Relaxed surfaces of GaAl2Ni4 (I4/mmm)

Miller indices refer to the conventional cell with roughly a = 2.8 Å, c = 20.6 Å. A slab's termination, or an adsorbate's site, needn't be the most stable one. Unless it was free, the lattice is the bulk crystal's, which may come from another functional.

A (001) slab (8 Al, 4 Ga and 16 Ni atoms), relaxed in r2SCAN:
28
Lattice="4.1043 0 0 0 4.1043 0 0 0 33.2449" pbc="T T F"
Ga 0 0 7.145
Ni 2.052 0 8.381
Ni 0 2.052 8.381
Al 2.052 2.052 9.746
Al 0 0 9.871
Ni 2.052 0 11.097
Ni 0 2.052 11.097
Ni 0 0 12.53
Ni 2.052 2.052 12.511
Al 2.052 0 13.786
Al 0 2.052 13.786
Ni 2.052 2.052 15.248
Ni 0 0 15.261
Ga 2.052 0 16.622
Ga 0 2.052 16.622
Ni 0 0 17.997
Ni 2.052 2.052 17.984
Al 2.052 0 19.459
Al 0 2.052 19.459
Ni 0 0 20.733
Ni 2.052 2.052 20.715
Ni 2.052 0 22.148
Ni 0 2.052 22.148
Al 2.052 2.052 23.374
Al 0 0 23.499
Ni 2.052 0 24.864
Ni 0 2.052 24.864
Ga 2.052 2.052 26.1
